Relaxed surfaces of SiPd4Ni9Te25 (P3)

Miller indices refer to the conventional cell with roughly a = 14.1 Å, c = 5.3 Å. A slab's termination, or an adsorbate's site, needn't be the most stable one. Unless it was free, the lattice is the bulk crystal's, which may come from another functional.

A (0001) slab (18 Ni, 8 Pd, 2 Si and 50 Te atoms), relaxed in r2SCAN with the first 26 atoms held:
78
Lattice="14.1447 0 0 -7.0723 12.2496 0 0 0 22.3629" pbc="T T F"
Te 2.711 5.316 9.744
Te -3.824 7.244 9.744
Te 0 8.166 9.715
Te 1.113 11.939 9.744
Te 11.918 0.643 9.836
Te 1.671 1.606 9.836
Te 5.379 2.44 9.788
Te 9.342 3.438 9.788
Te 6.496 6.372 9.788
Te 7.628 10 9.836
Te -1.117 4.567 9.857
Te 3.676 8.999 9.857
Te -2.559 10.933 9.857
Te 3.875 0.979 12.505
Te 7.639 1.798 12.527
Te 11.359 2.866 12.505
Te 1.131 3.828 12.513
Te 4.81 4.736 12.527
Te 8.769 5.716 12.527
Te 5.983 8.404 12.505
Te -4.323 9.356 12.513
Te 3.192 11.315 12.513
Te -1.605 6.57 12.55
Te 2.185 7.575 12.55
Te -0.58 10.354 12.55
Si 0 0 13.046
Te 3.885 1.002 7.137
Te 11.334 2.863 7.137
Te 1.154 3.834 7.131
Te 5.998 8.384 7.137
Te -4.329 9.333 7.131
Te 3.175 11.332 7.131
Te 7.652 1.776 7.165
Te 4.784 4.735 7.165
Te 8.781 5.739 7.165
Te -1.598 6.567 7.184
Te 2.185 7.582 7.184
Te -0.586 10.351 7.184
Si 0 0 7.771
Ni 5.998 0.288 8.495
Ni 9.8 1.252 8.49
Pd -0.559 2.237 8.473
Ni 3.257 3.136 8.49
Pd 7.072 4.083 8.472
Ni 10.896 5.051 8.495
Ni 0.575 5.992 8.48
Ni 4.323 6.911 8.495
Ni 8.16 7.861 8.49
Ni -2.17 8.756 8.48
Ni 1.595 9.751 8.48
Pd 5.415 10.647 8.473
Pd -4.856 11.615 8.473
Ni 6.01 0.291 13.819
Ni 9.792 1.251 13.805
Pd -0.558 2.228 13.849
Ni 3.26 3.143 13.805
Pd 7.072 4.083 13.839
Ni 10.888 5.059 13.819
Ni 0.57 5.991 13.82
Ni 4.32 6.899 13.819
Ni 8.165 7.855 13.805
Ni -2.169 8.76 13.82
Ni 1.599 9.748 13.82
Pd 5.422 10.652 13.849
Pd -4.864 11.619 13.849
Te 5.367 2.425 15.146
Te 9.361 3.435 15.146
Te 2.707 5.326 15.112
Te 6.489 6.389 15.146
Te -3.814 7.242 15.112
Te 0 8.166 15.102
Te 1.107 11.931 15.112
Te 11.903 0.641 15.188
Te 1.676 1.621 15.188
Te -1.134 4.619 15.22
Te 3.639 8.958 15.22
Te 7.639 9.988 15.188
Te -2.505 10.922 15.22

A (0001) slab (18 Ni, 8 Pd, 2 Si and 50 Te atoms), relaxed in r2SCAN with the first 39 atoms held:
78
Lattice="14.1447 0 0 -7.0723 12.2496 0 0 0 22.3629" pbc="T T F"
Te 3.885 1.002 5.887
Te 7.652 1.776 5.915
Te 11.334 2.863 5.887
Te 1.154 3.834 5.881
Te 4.784 4.735 5.915
Te 8.781 5.739 5.915
Te -1.598 6.567 5.934
Te 2.185 7.582 5.934
Te 5.998 8.384 5.887
Te -4.329 9.333 5.881
Te -0.586 10.351 5.934
Te 3.175 11.332 5.881
Si 0 0 6.521
Ni 5.998 0.288 7.245
Ni 9.8 1.252 7.24
Pd -0.559 2.237 7.223
Ni 3.257 3.136 7.24
Pd 7.072 4.083 7.222
Ni 10.896 5.051 7.245
Ni 0.575 5.992 7.23
Ni 4.323 6.911 7.245
Ni 8.16 7.861 7.24
Ni -2.17 8.756 7.23
Ni 1.595 9.751 7.23
Pd 5.415 10.647 7.223
Pd -4.856 11.615 7.223
Te 5.379 2.44 8.538
Te 9.342 3.438 8.538
Te 2.711 5.316 8.494
Te 6.496 6.372 8.538
Te -3.824 7.244 8.494
Te 0 8.166 8.465
Te 1.113 11.939 8.494
Te 11.918 0.643 8.586
Te 1.671 1.606 8.586
Te -1.117 4.567 8.607
Te 3.676 8.999 8.607
Te 7.628 10 8.586
Te -2.559 10.933 8.607
Te 3.875 0.962 11.324
Te 7.644 1.804 11.319
Te 11.374 2.875 11.324
Te 1.135 3.817 11.34
Te 4.813 4.728 11.319
Te 8.761 5.718 11.319
Te -1.593 6.566 11.327
Te 2.183 7.587 11.327
Te 5.968 8.412 11.324
Te -4.335 9.358 11.34
Te -0.59 10.346 11.327
Te 3.199 11.324 11.34
Si 0 0 11.953
Ni 6.016 0.285 12.61
Ni 9.795 1.261 12.614
Ni 3.267 3.136 12.614
Pd 7.072 4.083 12.634
Ni 10.89 5.067 12.61
Ni 0.574 5.995 12.611
Ni 4.311 6.897 12.61
Ni 8.155 7.852 12.614
Ni -2.168 8.755 12.611
Ni 1.594 9.749 12.611
Pd -0.557 2.237 12.695
Pd 5.414 10.649 12.695
Pd -4.857 11.613 12.695
Te 5.377 2.418 13.943
Te 9.362 3.447 13.943
Te 2.708 5.328 13.904
Te 6.478 6.384 13.943
Te -3.812 7.241 13.904
Te 0 8.166 13.891
Te 1.104 11.931 13.904
Te 11.889 0.65 14.026
Te 1.691 1.629 14.026
Te -1.137 4.643 14.024
Te 3.62 8.943 14.024
Te 7.638 9.971 14.026
Te -2.483 10.913 14.024

A (0001) slab (18 Ni, 8 Pd, 2 Si and 50 Te atoms), relaxed in r2SCAN with the first 39 atoms held:
78
Lattice="14.1447 0 0 -7.0723 12.2496 0 0 0 22.3629" pbc="T T F"
Te 11.903 0.641 5.925
Te 1.676 1.621 5.925
Te -1.134 4.619 5.893
Te 3.639 8.958 5.893
Te 7.639 9.988 5.925
Te -2.505 10.922 5.893
Te 5.367 2.425 5.967
Te 9.361 3.435 5.967
Te 2.707 5.326 6.001
Te 6.489 6.389 5.967
Te -3.814 7.242 6.001
Te 0 8.166 6.01
Te 1.107 11.931 6.001
Ni 6.01 0.291 7.294
Ni 9.792 1.251 7.308
Pd -0.558 2.228 7.264
Ni 3.26 3.143 7.308
Pd 7.072 4.083 7.274
Ni 10.888 5.059 7.294
Ni 0.57 5.991 7.293
Ni 4.32 6.899 7.294
Ni 8.165 7.855 7.308
Ni -2.169 8.76 7.293
Ni 1.599 9.748 7.293
Pd 5.422 10.652 7.264
Pd -4.864 11.619 7.264
Si 0 0 8.067
Te 3.875 0.979 8.607
Te 7.639 1.798 8.586
Te 11.359 2.866 8.607
Te 1.131 3.828 8.6
Te 4.81 4.736 8.586
Te 8.769 5.716 8.586
Te -1.605 6.57 8.562
Te 2.185 7.575 8.562
Te 5.983 8.404 8.607
Te -4.323 9.356 8.6
Te -0.58 10.354 8.562
Te 3.192 11.315 8.6
Te 11.919 0.64 11.331
Te 1.667 1.608 11.331
Te -1.115 4.611 11.325
Te 3.636 8.978 11.325
Te 7.631 10.002 11.331
Te -2.521 10.909 11.325
Te 5.387 2.439 11.404
Te 9.339 3.445 11.404
Te 2.726 5.303 11.41
Te 6.492 6.365 11.404
Te -3.843 7.238 11.41
Te 1.117 11.959 11.41
Te 0 8.166 11.459
Ni 6.009 0.286 12.681
Ni 9.802 1.255 12.68
Pd -0.56 2.244 12.684
Ni 3.258 3.133 12.68
Pd 7.072 4.083 12.723
Ni 10.892 5.061 12.681
Ni 0.588 5.998 12.692
Ni 4.316 6.902 12.681
Ni 8.157 7.861 12.68
Ni -2.172 8.741 12.692
Ni 1.584 9.76 12.692
Pd 5.409 10.643 12.684
Pd -4.849 11.613 12.684
Si 0 0 13.386
Te 3.887 0.999 14.024
Te 7.658 1.768 14.017
Te 11.336 2.867 14.024
Te 1.159 3.834 14.032
Te 4.774 4.733 14.017
Te 8.784 5.748 14.017
Te -1.597 6.567 13.989
Te 2.183 7.583 13.989
Te 5.994 8.384 14.024
Te -4.332 9.329 14.032
Te -0.587 10.349 13.989
Te 3.173 11.336 14.032

A (0001) slab with H added as an adsorbate (1 H, 18 Ni, 8 Pd, 2 Si and 50 Te atoms), relaxed in r2SCAN with the first 39 atoms held:
79
Lattice="14.1447 0 0 -7.0723 12.2496 0 0 0 22.3629" pbc="T T F"
Te 11.903 0.641 5.925
Te 1.676 1.621 5.925
Te -1.134 4.619 5.893
Te 3.639 8.958 5.893
Te 7.639 9.988 5.925
Te -2.505 10.922 5.893
Te 5.367 2.425 5.967
Te 9.361 3.435 5.967
Te 2.707 5.326 6.001
Te 6.489 6.389 5.967
Te -3.814 7.242 6.001
Te 0 8.166 6.01
Te 1.107 11.931 6.001
Ni 6.01 0.291 7.294
Ni 9.792 1.251 7.308
Pd -0.558 2.228 7.264
Ni 3.26 3.143 7.308
Pd 7.072 4.083 7.274
Ni 10.888 5.059 7.294
Ni 0.57 5.991 7.293
Ni 4.32 6.899 7.294
Ni 8.165 7.855 7.308
Ni -2.169 8.76 7.293
Ni 1.599 9.748 7.293
Pd 5.422 10.652 7.264
Pd -4.864 11.619 7.264
Si 0 0 8.067
Te 3.875 0.979 8.607
Te 7.639 1.798 8.586
Te 11.359 2.866 8.607
Te 1.131 3.828 8.6
Te 4.81 4.736 8.586
Te 8.769 5.716 8.586
Te -1.605 6.57 8.562
Te 2.185 7.575 8.562
Te 5.983 8.404 8.607
Te -4.323 9.356 8.6
Te -0.58 10.354 8.562
Te 3.192 11.315 8.6
Te 11.9 0.644 11.295
Te 1.68 1.622 11.295
Te -1.105 4.597 11.344
Te 3.644 8.994 11.344
Te 7.637 9.984 11.295
Te -2.539 10.908 11.344
Te 5.39 2.43 11.405
Te 9.345 3.453 11.405
Te 2.726 5.314 11.437
Te 6.482 6.366 11.405
Te -3.833 7.232 11.437
Te 1.107 11.954 11.437
Te 0 8.166 11.512
Pd -0.548 2.202 12.636
Pd 5.44 10.674 12.636
Pd -4.891 11.624 12.636
Ni 5.989 0.282 12.702
Ni 9.805 1.253 12.67
Ni 3.255 3.132 12.67
Pd 7.072 4.083 12.719
Ni 10.905 5.046 12.702
Ni 0.59 5.988 12.726
Ni 4.322 6.921 12.702
Ni 8.157 7.865 12.67
Ni -2.181 8.745 12.726
Ni 1.592 9.766 12.726
Si 0 0 13.489
Te 3.836 0.995 14.028
Te 7.662 1.769 14.021
Te 11.365 2.825 14.028
Te 1.149 3.789 14.032
Te 4.773 4.729 14.021
Te 8.781 5.751 14.021
Te -1.602 6.555 14.025
Te 2.197 7.585 14.025
Te 6.016 8.43 14.028
Te -4.366 9.36 14.032
Te -0.595 10.36 14.025
Te 3.216 11.35 14.032
H 0 0 14.993

A (0001) slab with H added as an adsorbate (1 H, 18 Ni, 8 Pd, 2 Si and 50 Te atoms), relaxed in r2SCAN with the first 39 atoms held:
79
Lattice="14.1447 0 0 -7.0723 12.2496 0 0 0 22.3629" pbc="T T F"
Te 3.885 1.002 5.887
Te 7.652 1.776 5.915
Te 11.334 2.863 5.887
Te 1.154 3.834 5.881
Te 4.784 4.735 5.915
Te 8.781 5.739 5.915
Te -1.598 6.567 5.934
Te 2.185 7.582 5.934
Te 5.998 8.384 5.887
Te -4.329 9.333 5.881
Te -0.586 10.351 5.934
Te 3.175 11.332 5.881
Si 0 0 6.521
Ni 5.998 0.288 7.245
Ni 9.8 1.252 7.24
Pd -0.559 2.237 7.223
Ni 3.257 3.136 7.24
Pd 7.072 4.083 7.222
Ni 10.896 5.051 7.245
Ni 0.575 5.992 7.23
Ni 4.323 6.911 7.245
Ni 8.16 7.861 7.24
Ni -2.17 8.756 7.23
Ni 1.595 9.751 7.23
Pd 5.415 10.647 7.223
Pd -4.856 11.615 7.223
Te 5.379 2.44 8.538
Te 9.342 3.438 8.538
Te 2.711 5.316 8.494
Te 6.496 6.372 8.538
Te -3.824 7.244 8.494
Te 0 8.166 8.465
Te 1.113 11.939 8.494
Te 11.918 0.643 8.586
Te 1.671 1.606 8.586
Te -1.117 4.567 8.607
Te 3.676 8.999 8.607
Te 7.628 10 8.586
Te -2.559 10.933 8.607
H 0 0 10.533
Te 3.85 0.96 11.376
Te 7.644 1.798 11.353
Te 11.388 2.854 11.376
Te 1.123 3.788 11.382
Te 4.808 4.731 11.353
Te 8.765 5.72 11.353
Te -1.591 6.556 11.359
Te 2.19 7.593 11.359
Te 5.979 8.435 11.376
Te -4.353 9.383 11.382
Te -0.599 10.35 11.359
Te 3.23 11.328 11.382
Si 0 0 12.045
Ni 6.007 0.282 12.645
Ni 10.897 5.061 12.645
Ni 0.576 5.988 12.638
Ni 4.313 6.907 12.645
Ni -2.175 8.757 12.638
Ni 1.599 9.754 12.638
Ni 9.794 1.257 12.654
Ni 3.264 3.139 12.654
Pd 7.072 4.083 12.659
Ni 8.159 7.853 12.654
Pd -0.554 2.218 12.794
Pd 5.429 10.661 12.794
Pd -4.875 11.62 12.794
Te 2.705 5.326 13.938
Te -3.812 7.244 13.938
Te 0 8.166 13.904
Te 1.107 11.929 13.938
Te 5.377 2.42 13.983
Te 9.36 3.447 13.983
Te 6.48 6.383 13.983
Te 11.853 0.66 14.097
Te 1.717 1.654 14.097
Te -1.139 4.655 14.082
Te 3.61 8.936 14.082
Te 7.646 9.935 14.097
Te -2.471 10.909 14.082

A (0001) slab with S added as an adsorbate (18 Ni, 8 Pd, 1 S, 2 Si and 50 Te atoms), relaxed in r2SCAN with the first 39 atoms held:
79
Lattice="14.1447 0 0 -7.0723 12.2496 0 0 0 22.3629" pbc="T T F"
Te 11.903 0.641 5.925
Te 1.676 1.621 5.925
Te -1.134 4.619 5.893
Te 3.639 8.958 5.893
Te 7.639 9.988 5.925
Te -2.505 10.922 5.893
Te 5.367 2.425 5.967
Te 9.361 3.435 5.967
Te 2.707 5.326 6.001
Te 6.489 6.389 5.967
Te -3.814 7.242 6.001
Te 0 8.166 6.01
Te 1.107 11.931 6.001
Ni 6.01 0.291 7.294
Ni 9.792 1.251 7.308
Pd -0.558 2.228 7.264
Ni 3.26 3.143 7.308
Pd 7.072 4.083 7.274
Ni 10.888 5.059 7.294
Ni 0.57 5.991 7.293
Ni 4.32 6.899 7.294
Ni 8.165 7.855 7.308
Ni -2.169 8.76 7.293
Ni 1.599 9.748 7.293
Pd 5.422 10.652 7.264
Pd -4.864 11.619 7.264
Si 0 0 8.067
Te 3.875 0.979 8.607
Te 7.639 1.798 8.586
Te 11.359 2.866 8.607
Te 1.131 3.828 8.6
Te 4.81 4.736 8.586
Te 8.769 5.716 8.586
Te -1.605 6.57 8.562
Te 2.185 7.575 8.562
Te 5.983 8.404 8.607
Te -4.323 9.356 8.6
Te -0.58 10.354 8.562
Te 3.192 11.315 8.6
Te 11.9 0.648 11.313
Te 1.672 1.629 11.309
Te -1.119 4.622 11.325
Te 3.625 8.983 11.323
Te 7.631 9.995 11.308
Te -2.528 10.916 11.322
Te 5.384 2.442 11.425
Te 9.34 3.458 11.429
Te 2.72 5.318 11.441
Te 6.479 6.374 11.43
Te -3.842 7.242 11.439
Te 1.107 11.963 11.441
Te -0.006 8.174 11.478
Pd -0.55 2.196 12.65
Pd 5.446 10.687 12.649
Pd -4.909 11.636 12.649
Ni 5.989 0.287 12.695
Ni 9.799 1.258 12.685
Ni 3.25 3.142 12.682
Pd 7.068 4.09 12.739
Ni 10.901 5.059 12.696
Ni 0.58 6.002 12.707
Ni 4.311 6.925 12.697
Ni 8.154 7.872 12.682
Ni -2.181 8.755 12.705
Ni 1.584 9.767 12.705
Si -0.002 0.007 13.663
Te 3.841 0.99 14.019
Te 7.652 1.769 14.03
Te 11.368 2.848 14.019
Te 1.13 3.809 14.02
Te 4.765 4.744 14.03
Te 8.786 5.759 14.03
Te -1.604 6.572 14.015
Te 2.182 7.592 14.016
Te 5.994 8.433 14.019
Te -4.354 9.374 14.02
Te -0.595 10.359 14.012
Te 3.21 11.336 14.019
S 14.135 0.005 15.654

A (0001) slab with S added as an adsorbate (18 Ni, 8 Pd, 1 S, 2 Si and 50 Te atoms), relaxed in r2SCAN with the first 39 atoms held:
79
Lattice="14.1447 0 0 -7.0723 12.2496 0 0 0 22.3629" pbc="T T F"
Te 11.903 0.641 5.925
Te 1.676 1.621 5.925
Te -1.134 4.619 5.893
Te 3.639 8.958 5.893
Te 7.639 9.988 5.925
Te -2.505 10.922 5.893
Te 5.367 2.425 5.967
Te 9.361 3.435 5.967
Te 2.707 5.326 6.001
Te 6.489 6.389 5.967
Te -3.814 7.242 6.001
Te 0 8.166 6.01
Te 1.107 11.931 6.001
Ni 6.01 0.291 7.294
Ni 9.792 1.251 7.308
Pd -0.558 2.228 7.264
Ni 3.26 3.143 7.308
Pd 7.072 4.083 7.274
Ni 10.888 5.059 7.294
Ni 0.57 5.991 7.293
Ni 4.32 6.899 7.294
Ni 8.165 7.855 7.308
Ni -2.169 8.76 7.293
Ni 1.599 9.748 7.293
Pd 5.422 10.652 7.264
Pd -4.864 11.619 7.264
Si 0 0 8.067
Te 3.875 0.979 8.607
Te 7.639 1.798 8.586
Te 11.359 2.866 8.607
Te 1.131 3.828 8.6
Te 4.81 4.736 8.586
Te 8.769 5.716 8.586
Te -1.605 6.57 8.562
Te 2.185 7.575 8.562
Te 5.983 8.404 8.607
Te -4.323 9.356 8.6
Te -0.58 10.354 8.562
Te 3.192 11.315 8.6
Te 11.827 0.687 11.181
Te -1.102 4.592 11.328
Te 3.667 9.011 11.306
Te 1.689 1.551 11.446
Te 5.378 2.439 11.416
Te 9.311 3.484 11.384
Te 2.76 5.3 11.432
Te 6.513 6.407 11.42
Te -3.834 7.25 11.416
Te 0.003 8.169 11.425
Te 7.697 10.065 11.429
Te 1.071 11.948 11.368
Te -2.637 10.942 11.492
Ni 9.764 1.274 12.61
Pd -0.613 2.229 12.628
Pd 5.385 10.705 12.607
Ni 6.029 0.295 12.699
Ni 3.269 3.132 12.728
Pd 7.061 4.106 12.724
Ni 10.892 5.063 12.68
Ni 0.598 5.99 12.68
Ni 4.337 6.936 12.679
Ni 8.182 7.891 12.718
Ni -2.135 8.713 12.706
Ni 1.594 9.766 12.662
Pd -4.759 11.598 12.971
Si 13.905 0.075 13.521
Te 7.67 1.786 14.01
Te 11.3 2.837 14
Te 1.117 3.813 14.016
Te 4.779 4.768 14.04
Te 8.787 5.764 14.037
Te -1.58 6.541 13.998
Te 2.192 7.592 13.974
Te 5.99 8.454 14.015
Te -0.546 10.34 14.007
Te 3.167 11.379 13.984
Te 4.035 1.078 14.131
Te -4.216 9.199 14.13
S -6.125 11.976 15.128

A (0001) slab (18 Ni, 8 Pd, 2 Si and 50 Te atoms), relaxed in HSE06+D4 with the first 39 atoms held:
78
Lattice="14.1447 0 0 -7.0723 12.2496 0 0 0 22.3629" pbc="T T F"
Te 11.903 0.641 5.925
Te 1.676 1.621 5.925
Te -1.134 4.619 5.893
Te 3.639 8.958 5.893
Te 7.639 9.988 5.925
Te -2.505 10.922 5.893
Te 5.367 2.425 5.967
Te 9.361 3.435 5.967
Te 2.707 5.326 6.001
Te 6.489 6.389 5.967
Te -3.814 7.242 6.001
Te 0 8.166 6.01
Te 1.107 11.931 6.001
Ni 6.01 0.291 7.294
Ni 9.792 1.251 7.308
Pd -0.558 2.228 7.264
Ni 3.26 3.143 7.308
Pd 7.072 4.083 7.274
Ni 10.888 5.059 7.294
Ni 0.57 5.991 7.293
Ni 4.32 6.899 7.294
Ni 8.165 7.855 7.308
Ni -2.169 8.76 7.293
Ni 1.599 9.748 7.293
Pd 5.422 10.652 7.264
Pd -4.864 11.619 7.264
Si 0 0 8.067
Te 3.875 0.979 8.607
Te 7.639 1.798 8.586
Te 11.359 2.866 8.607
Te 1.131 3.828 8.6
Te 4.81 4.736 8.586
Te 8.769 5.716 8.586
Te -1.605 6.57 8.562
Te 2.185 7.575 8.562
Te 5.983 8.404 8.607
Te -4.323 9.356 8.6
Te -0.58 10.354 8.562
Te 3.192 11.315 8.6
Te 11.951 0.63 10.991
Te 1.642 1.584 10.991
Te -1.118 4.597 11.008
Te 2.727 5.293 11.046
Te -3.852 7.241 11.046
Te 3.65 8.982 11.008
Te 7.624 10.035 10.991
Te -2.532 10.92 11.008
Te 1.125 11.965 11.046
Te 5.398 2.441 11.064
Te 9.332 3.454 11.064
Te 6.487 6.355 11.064
Te 0 8.166 11.099
Ni 6.011 0.291 12.308
Ni 9.812 1.252 12.28
Pd -0.557 2.233 12.326
Ni 3.25 3.127 12.28
Ni 10.887 5.06 12.308
Ni 0.586 6.005 12.31
Ni 4.319 6.898 12.308
Ni 8.155 7.871 12.28
Ni -2.165 8.739 12.31
Ni 1.578 9.755 12.31
Pd 5.417 10.651 12.326
Pd -4.86 11.615 12.326
Pd 7.072 4.083 12.363
Si 0 0 13.289
Te 3.872 1.014 13.608
Te 7.675 1.757 13.605
Te 11.33 2.846 13.608
Te 1.173 3.838 13.614
Te 4.756 4.724 13.605
Te 8.785 5.768 13.605
Te -1.604 6.563 13.581
Te 2.191 7.579 13.581
Te 6.015 8.389 13.608
Te -4.334 9.315 13.614
Te -0.587 10.357 13.581
Te 3.162 11.346 13.614

A (0001) slab with H added as an adsorbate (1 H, 18 Ni, 8 Pd, 2 Si and 50 Te atoms), relaxed in HSE06+D4 with the first 39 atoms held:
79
Lattice="14.1447 0 0 -7.0723 12.2496 0 0 0 22.3629" pbc="T T F"
Te 11.903 0.641 5.925
Te 1.676 1.621 5.925
Te -1.134 4.619 5.893
Te 3.639 8.958 5.893
Te 7.639 9.988 5.925
Te -2.505 10.922 5.893
Te 5.367 2.425 5.967
Te 9.361 3.435 5.967
Te 2.707 5.326 6.001
Te 6.489 6.389 5.967
Te -3.814 7.242 6.001
Te 0 8.166 6.01
Te 1.107 11.931 6.001
Ni 6.01 0.291 7.294
Ni 9.792 1.251 7.308
Pd -0.558 2.228 7.264
Ni 3.26 3.143 7.308
Pd 7.072 4.083 7.274
Ni 10.888 5.059 7.294
Ni 0.57 5.991 7.293
Ni 4.32 6.899 7.294
Ni 8.165 7.855 7.308
Ni -2.169 8.76 7.293
Ni 1.599 9.748 7.293
Pd 5.422 10.652 7.264
Pd -4.864 11.619 7.264
Si 0 0 8.067
Te 3.875 0.979 8.607
Te 7.639 1.798 8.586
Te 11.359 2.866 8.607
Te 1.131 3.828 8.6
Te 4.81 4.736 8.586
Te 8.769 5.716 8.586
Te -1.605 6.57 8.562
Te 2.185 7.575 8.562
Te 5.983 8.404 8.607
Te -4.323 9.356 8.6
Te -0.58 10.354 8.562
Te 3.192 11.315 8.6
Te 11.931 0.634 10.974
Te 1.656 1.6 10.974
Te -1.107 4.564 11.024
Te 3.673 9.009 11.024
Te 7.63 10.016 10.974
Te -2.566 10.926 11.024
Te 5.392 2.439 11.068
Te 9.336 3.45 11.068
Te 2.729 5.31 11.064
Te 6.489 6.36 11.068
Te -3.839 7.232 11.064
Te 0 8.166 11.111
Te 1.11 11.958 11.064
Ni 5.99 0.289 12.323
Ni 9.809 1.248 12.285
Pd -0.551 2.21 12.294
Ni 3.249 3.13 12.285
Ni 10.899 5.043 12.323
Ni 0.584 5.996 12.325
Ni 4.328 6.918 12.323
Ni 8.159 7.871 12.285
Ni -2.172 8.746 12.325
Ni 1.588 9.757 12.325
Pd 5.434 10.668 12.294
Pd -4.883 11.622 12.294
Pd 7.072 4.083 12.367
Si 0 0 13.138
Te 3.842 1.012 13.628
Te 7.667 1.755 13.609
Te 11.347 2.821 13.628
Te 1.163 3.816 13.622
Te 4.759 4.732 13.609
Te 8.791 5.762 13.609
Te -1.602 6.561 13.595
Te 2.192 7.582 13.595
Te 6.028 8.416 13.628
Te -4.349 9.335 13.622
Te -0.59 10.357 13.595
Te 3.187 11.349 13.622
H 0 0 14.639

A (0001) slab with S added as an adsorbate (18 Ni, 8 Pd, 1 S, 2 Si and 50 Te atoms), relaxed in HSE06+D4 with the first 39 atoms held:
79
Lattice="14.1447 0 0 -7.0723 12.2496 0 0 0 22.3629" pbc="T T F"
Te 11.903 0.641 5.925
Te 1.676 1.621 5.925
Te -1.134 4.619 5.893
Te 3.639 8.958 5.893
Te 7.639 9.988 5.925
Te -2.505 10.922 5.893
Te 5.367 2.425 5.967
Te 9.361 3.435 5.967
Te 2.707 5.326 6.001
Te 6.489 6.389 5.967
Te -3.814 7.242 6.001
Te 0 8.166 6.01
Te 1.107 11.931 6.001
Ni 6.01 0.291 7.294
Ni 9.792 1.251 7.308
Pd -0.558 2.228 7.264
Ni 3.26 3.143 7.308
Pd 7.072 4.083 7.274
Ni 10.888 5.059 7.294
Ni 0.57 5.991 7.293
Ni 4.32 6.899 7.294
Ni 8.165 7.855 7.308
Ni -2.169 8.76 7.293
Ni 1.599 9.748 7.293
Pd 5.422 10.652 7.264
Pd -4.864 11.619 7.264
Si 0 0 8.067
Te 3.875 0.979 8.607
Te 7.639 1.798 8.586
Te 11.359 2.866 8.607
Te 1.131 3.828 8.6
Te 4.81 4.736 8.586
Te 8.769 5.716 8.586
Te -1.605 6.57 8.562
Te 2.185 7.575 8.562
Te 5.983 8.404 8.607
Te -4.323 9.356 8.6
Te -0.58 10.354 8.562
Te 3.192 11.315 8.6
Te 11.937 0.635 10.983
Te 1.653 1.595 10.984
Te -1.113 4.594 11.005
Te 3.653 8.99 11.005
Te 7.629 10.023 10.984
Te -2.535 10.918 11.004
Te 5.392 2.437 11.081
Te 9.339 3.452 11.081
Te 2.726 5.302 11.068
Te 6.487 6.363 11.081
Te -3.844 7.241 11.068
Te 0.001 8.167 11.096
Te 1.12 11.96 11.068
Ni 5.999 0.286 12.315
Ni 9.812 1.249 12.293
Pd -0.548 2.202 12.293
Ni 3.248 3.129 12.293
Ni 10.899 5.052 12.316
Ni 0.582 6.001 12.315
Ni 4.322 6.914 12.315
Ni 8.159 7.875 12.293
Ni -2.165 8.746 12.315
Ni 1.586 9.754 12.315
Pd 5.441 10.676 12.293
Pd -4.89 11.625 12.292
Pd 7.073 4.084 12.373
Si 0.002 0.005 13.264
Te 3.853 0.998 13.611
Te 7.664 1.755 13.613
Te 11.356 2.837 13.612
Te 1.148 3.819 13.61
Te 4.761 4.736 13.612
Te 8.793 5.761 13.612
Te -1.601 6.566 13.591
Te 2.189 7.581 13.591
Te 6.011 8.417 13.611
Te -4.337 9.347 13.61
Te -0.586 10.355 13.591
Te 3.191 11.336 13.611
S 0.019 0.005 15.244
